Relaxed structures: F-43m GaN(111)A on P63/mmc MoSe2(0001)

4 cells of GaN(111)A on 4 of MoSe2(0001), with [01-1] along [11-20]; the film is strained by +4.1% and +4.1% in the plane and −1.6% along its normal. The learned potential PET-MAD placed the film on the substrate, for up to three pairs of terminations. DFT then relaxed up to 6 Å on each side of the interface, with the rest of the substrate held and the rest of the film rigid, and the same atoms of each slab alone.

The interface (36 Ga, 16 Mo, 36 N and 32 Se atoms), relaxed in r2SCAN+rVV10:
120
Lattice="6.6199 0 0 -3.31 5.733 0 0 0 60.48" pbc="T T F"
Se 1.66 0.955 6.898
Se 4.97 0.955 6.898
Se 0.005 3.822 6.898
Se 3.315 3.822 6.898
Mo 0.003 1.91 8.552
Mo 3.313 1.91 8.552
Mo -1.652 4.777 8.552
Mo 1.658 4.777 8.552
Se 1.657 0.954 10.201
Se 4.967 0.954 10.201
Se 0.002 3.821 10.201
Se 3.312 3.821 10.201
Se 0 1.911 13.486
Se 3.31 1.911 13.486
Se -1.655 4.777 13.486
Se 1.655 4.777 13.486
Mo 1.655 0.956 15.145
Mo 4.965 0.956 15.145
Mo 0 3.822 15.145
Mo 3.31 3.822 15.145
Se 0 1.911 16.805
Se 3.31 1.911 16.805
Se -1.655 4.777 16.805
Se 1.655 4.777 16.805
Se 1.655 0.956 20.049
Se 4.965 0.956 20.049
Se 0 3.822 20.049
Se 3.31 3.822 20.049
Mo 0 1.911 21.708
Mo 3.31 1.911 21.708
Mo -1.655 4.777 21.708
Mo 1.655 4.777 21.708
Se 1.655 0.956 23.368
Se 4.965 0.956 23.368
Se 0 3.822 23.368
Se 3.31 3.822 23.368
Se -0.006 0.029 26.478
Se 3.268 0.001 26.665
Se -1.653 2.941 26.666
Se 1.597 2.926 26.718
Mo -0.11 1.745 28.293
Mo 3.346 1.917 28.282
Mo -1.822 4.9 28.324
Mo 1.765 4.996 28.293
Se 1.587 2.933 29.672
Se 3.265 0.044 29.985
Se 4.927 2.922 29.985
Se 6.559 0.06 30.183
N 1.662 2.893 31.47
Ga 1.703 1.086 32.573
Ga 0.16 3.763 32.632
Ga 3.249 3.765 32.571
Ga 5.027 0.953 32.86
N -1.598 4.778 33.062
N 0.017 1.892 33.327
N 3.399 1.893 33.289
N 1.709 4.821 33.325
Ga -1.605 4.782 35.12
Ga 3.363 1.914 35.243
Ga 0.045 1.912 35.264
Ga 1.706 4.788 35.263
N -1.607 2.887 35.803
N 1.707 2.87 35.809
N -3.244 5.728 35.807
N 0.035 5.732 35.803
Ga 0.05 0.004 37.765
Ga 3.361 0.004 37.765
Ga -1.605 2.871 37.765
Ga 1.705 2.871 37.765
N 1.706 0.96 38.369
N 5.016 0.96 38.369
N 0.051 3.827 38.369
N 3.361 3.827 38.369
Ga 1.705 0.96 40.32
Ga 5.015 0.96 40.32
Ga 0.05 3.826 40.32
Ga 3.36 3.826 40.32
N 0.051 1.916 40.924
N 3.361 1.916 40.924
N -1.604 4.782 40.924
N 1.706 4.782 40.924
Ga 0.05 1.915 42.876
Ga 3.361 1.915 42.876
Ga -1.605 4.782 42.876
Ga 1.705 4.782 42.876
N 0.051 0.005 43.48
N 3.361 0.005 43.48
N -1.604 2.871 43.48
N 1.706 2.871 43.48
Ga 0.05 0.004 45.431
Ga 3.361 0.004 45.431
Ga -1.605 2.871 45.431
Ga 1.705 2.871 45.431
N 1.706 0.96 46.035
N 5.016 0.96 46.035
N 0.051 3.827 46.035
N 3.361 3.827 46.035
Ga 1.705 0.96 47.987
Ga 5.015 0.96 47.987
Ga 0.05 3.826 47.987
Ga 3.36 3.826 47.987
N 0.051 1.916 48.591
N 3.361 1.916 48.591
N -1.604 4.782 48.591
N 1.706 4.782 48.591
Ga 0.073 1.928 50.548
Ga 3.341 1.929 50.548
Ga -1.603 4.784 50.506
Ga 1.706 4.761 50.549
N 0.029 0.019 51.143
N 3.384 0.02 51.141
N -1.602 2.846 51.142
N 1.706 2.873 51.118
Ga 1.71 2.875 53.135
Ga -1.601 3.183 53.065
Ga -2.988 5.585 53.066
Ga -0.216 5.585 53.065
N 1.708 0.988 53.611
N 0.077 3.816 53.607
N 3.342 3.817 53.61

The strained slab of F-43m GaN(111)A alone (36 Ga and 36 N atoms), relaxed in r2SCAN+rVV10:
72
Lattice="6.6199 0 0 -3.31 5.733 0 0 0 35.84" pbc="T T F"
N 1.674 2.9 6.847
Ga 1.674 1.229 7.894
Ga 0.227 3.735 7.894
Ga 3.121 3.736 7.894
N -1.636 4.812 8.318
Ga 4.984 0.989 8.467
N -0.036 1.914 8.719
N 3.383 1.913 8.719
N 1.674 4.874 8.719
Ga -1.637 4.812 10.405
Ga 0.02 1.946 10.644
Ga 3.326 1.946 10.644
Ga 1.673 4.809 10.644
N 0.042 0.02 11.184
N 3.304 0.02 11.184
N -1.637 2.929 11.184
N 1.673 2.9 11.197
Ga 0.017 0.034 13.136
Ga 3.327 0.034 13.136
Ga -1.638 2.901 13.136
Ga 1.672 2.901 13.136
N 1.672 0.99 13.74
N 4.982 0.99 13.74
N 0.017 3.857 13.74
N 3.327 3.857 13.74
Ga 1.672 0.99 15.692
Ga 4.982 0.99 15.692
Ga 0.017 3.856 15.692
Ga 3.327 3.856 15.692
N 0.017 1.946 16.296
N 3.327 1.946 16.296
N -1.638 4.812 16.296
N 1.672 4.812 16.296
Ga 0.017 1.945 18.247
Ga 3.327 1.945 18.247
Ga -1.638 4.812 18.247
Ga 1.672 4.812 18.247
N 0.017 0.035 18.852
N 3.327 0.035 18.852
N -1.638 2.901 18.852
N 1.672 2.901 18.852
Ga 0.017 0.034 20.803
Ga 3.327 0.034 20.803
Ga -1.638 2.901 20.803
Ga 1.672 2.901 20.803
N 1.672 0.99 21.407
N 4.982 0.99 21.407
N 0.017 3.857 21.407
N 3.327 3.857 21.407
Ga 1.672 0.99 23.358
Ga 4.982 0.99 23.358
Ga 0.017 3.856 23.358
Ga 3.327 3.856 23.358
N 0.017 1.946 23.963
N 3.327 1.946 23.963
N -1.638 4.812 23.963
N 1.672 4.812 23.963
Ga 0.039 1.958 25.92
Ga 3.308 1.959 25.92
Ga -1.637 4.814 25.878
Ga 1.672 4.79 25.92
N -0.005 0.049 26.515
N 3.35 0.05 26.513
N -1.635 2.876 26.514
N 1.673 2.903 26.489
Ga -1.635 3.213 28.437
Ga -3.022 5.615 28.438
Ga -0.249 5.615 28.437
Ga 1.676 2.905 28.507
N 1.675 1.018 28.983
N 0.043 3.846 28.979
N 3.309 3.847 28.981

The interface (36 Ga, 16 Mo, 36 N and 32 Se atoms), relaxed in r2SCAN+rVV10:
120
Lattice="6.6199 0 0 -3.31 5.733 0 0 0 61.44" pbc="T T F"
Se 1.66 0.955 6.526
Se 4.97 0.955 6.526
Se 0.005 3.822 6.526
Se 3.315 3.822 6.526
Mo 0.003 1.91 8.181
Mo 3.313 1.91 8.181
Mo -1.652 4.777 8.181
Mo 1.658 4.777 8.181
Se 1.657 0.954 9.83
Se 4.967 0.954 9.83
Se 0.002 3.821 9.83
Se 3.312 3.821 9.83
Se 0 1.911 13.115
Se 3.31 1.911 13.115
Se -1.655 4.777 13.115
Se 1.655 4.777 13.115
Mo 1.655 0.956 14.774
Mo 4.965 0.956 14.774
Mo 0 3.822 14.774
Mo 3.31 3.822 14.774
Se 0 1.911 16.433
Se 3.31 1.911 16.433
Se -1.655 4.777 16.433
Se 1.655 4.777 16.433
Se 1.655 0.956 19.678
Se 4.965 0.956 19.678
Se 0 3.822 19.678
Se 3.31 3.822 19.678
Mo 0 1.911 21.337
Mo 3.31 1.911 21.337
Mo -1.655 4.777 21.337
Mo 1.655 4.777 21.337
Se 1.655 0.956 22.996
Se 4.965 0.956 22.996
Se 0 3.822 22.996
Se 3.31 3.822 22.996
Se 0.011 1.904 26.23
Se 3.323 1.904 26.231
Se -1.643 4.769 26.231
Se 1.666 4.77 26.206
Mo 1.666 0.948 27.883
Mo 4.978 0.918 27.882
Mo 0.039 3.828 27.882
Mo 3.295 3.83 27.882
Se 0.007 1.906 29.509
Se 3.327 1.906 29.508
Se -1.643 4.763 29.508
Se 1.667 4.77 29.592
Ga 0.06 1.872 32.246
Ga 3.275 1.869 32.247
Ga -1.64 4.823 32.247
N 0.068 0.02 32.565
N 3.271 0.018 32.564
N 1.668 2.791 32.565
N -1.643 2.855 32.555
Ga 1.668 2.873 34.499
Ga 0.03 5.712 34.497
Ga 3.307 5.712 34.498
Ga -1.642 2.855 34.582
N 4.978 0.945 35.121
N 0.011 3.809 35.121
N 3.324 3.809 35.121
N 1.668 0.943 35.151
Ga 1.668 0.943 37.077
Ga 4.978 0.943 37.077
Ga 0.013 3.81 37.077
Ga 3.323 3.81 37.077
N 0.013 1.899 37.681
N 3.323 1.899 37.681
N -1.642 4.766 37.681
N 1.668 4.766 37.681
Ga 0.013 1.899 39.633
Ga 3.323 1.899 39.633
Ga -1.642 4.766 39.633
Ga 1.668 4.766 39.633
N -1.642 2.855 40.237
N 1.668 2.855 40.237
N -3.297 5.721 40.237
N 0.013 5.721 40.237
Ga -1.642 2.854 42.188
Ga 1.668 2.854 42.188
Ga -3.297 5.721 42.188
Ga 0.013 5.721 42.188
N 1.668 0.944 42.792
N 4.978 0.944 42.792
N 0.013 3.81 42.792
N 3.323 3.81 42.792
Ga 1.668 0.943 44.744
Ga 4.978 0.943 44.744
Ga 0.013 3.81 44.744
Ga 3.323 3.81 44.744
N 0.013 1.899 45.348
N 3.323 1.899 45.348
N -1.642 4.766 45.348
N 1.668 4.766 45.348
Ga 0.013 1.899 47.299
Ga 3.323 1.899 47.299
Ga -1.642 4.766 47.299
Ga 1.668 4.766 47.299
N -1.642 2.855 47.903
N 1.668 2.855 47.903
N -3.297 5.721 47.903
N 0.013 5.721 47.903
Ga -1.645 2.859 49.876
Ga 1.674 2.859 49.875
Ga -3.295 5.718 49.876
Ga 0.014 5.723 49.87
N 1.664 0.949 50.427
N 4.985 0.949 50.425
N 0.014 3.805 50.427
N 3.324 3.812 50.426
Ga 1.715 0.92 52.433
Ga 4.937 0.921 52.432
Ga 0.015 3.864 52.433
Ga 3.324 3.812 52.482
N 3.326 1.905 52.829
N -1.645 4.764 52.829
N 1.673 4.765 52.829
N 0.016 1.901 52.978
Ga 0.018 1.914 54.895

The strained slab of F-43m GaN(111)A alone (36 Ga and 36 N atoms), relaxed in r2SCAN+rVV10:
72
Lattice="6.6199 0 0 -3.31 5.733 0 0 0 35.84" pbc="T T F"
Ga 0.072 1.864 6.623
Ga 3.265 1.862 6.624
Ga -1.64 4.833 6.625
N 0.058 0.012 6.882
N 3.282 0.011 6.882
N 1.669 2.802 6.882
N -1.641 2.853 6.858
Ga 1.668 2.87 8.824
Ga 0.029 5.711 8.823
Ga 3.309 5.711 8.824
Ga -1.641 2.853 8.914
N 4.979 0.945 9.445
N 0.011 3.808 9.445
N 3.325 3.808 9.445
N 1.668 0.942 9.485
Ga 1.668 0.943 11.406
Ga 4.978 0.943 11.406
Ga 0.013 3.809 11.406
Ga 3.323 3.809 11.406
N 0.013 1.899 12.01
N 3.323 1.899 12.01
N -1.642 4.765 12.01
N 1.668 4.765 12.01
Ga 0.013 1.898 13.961
Ga 3.323 1.898 13.961
Ga -1.642 4.765 13.961
Ga 1.668 4.765 13.961
N -1.642 2.854 14.565
N 1.668 2.854 14.565
N -3.297 5.721 14.565
N 0.013 5.721 14.565
Ga -1.642 2.854 16.517
Ga 1.668 2.854 16.517
Ga -3.297 5.721 16.517
Ga 0.013 5.721 16.517
N 1.668 0.943 17.121
N 4.978 0.943 17.121
N 0.013 3.81 17.121
N 3.323 3.81 17.121
Ga 1.668 0.943 19.072
Ga 4.978 0.943 19.072
Ga 0.013 3.809 19.072
Ga 3.323 3.809 19.072
N 0.013 1.899 19.676
N 3.323 1.899 19.676
N -1.642 4.765 19.676
N 1.668 4.765 19.676
Ga 0.013 1.898 21.628
Ga 3.323 1.898 21.628
Ga -1.642 4.765 21.628
Ga 1.668 4.765 21.628
N -1.642 2.854 22.232
N 1.668 2.854 22.232
N -3.297 5.721 22.232
N 0.013 5.721 22.232
Ga -1.645 2.859 24.204
Ga 1.674 2.859 24.204
Ga -3.295 5.717 24.204
Ga 0.014 5.722 24.199
N 1.664 0.949 24.756
N 4.985 0.948 24.754
N 0.014 3.804 24.756
N 3.324 3.811 24.754
Ga 1.715 0.92 26.762
Ga 4.937 0.92 26.761
Ga 3.324 3.812 26.81
Ga 0.015 3.863 26.762
N 3.326 1.904 27.157
N -1.645 4.764 27.158
N 1.673 4.765 27.158
N 0.016 1.901 27.306
Ga 0.018 1.913 29.223
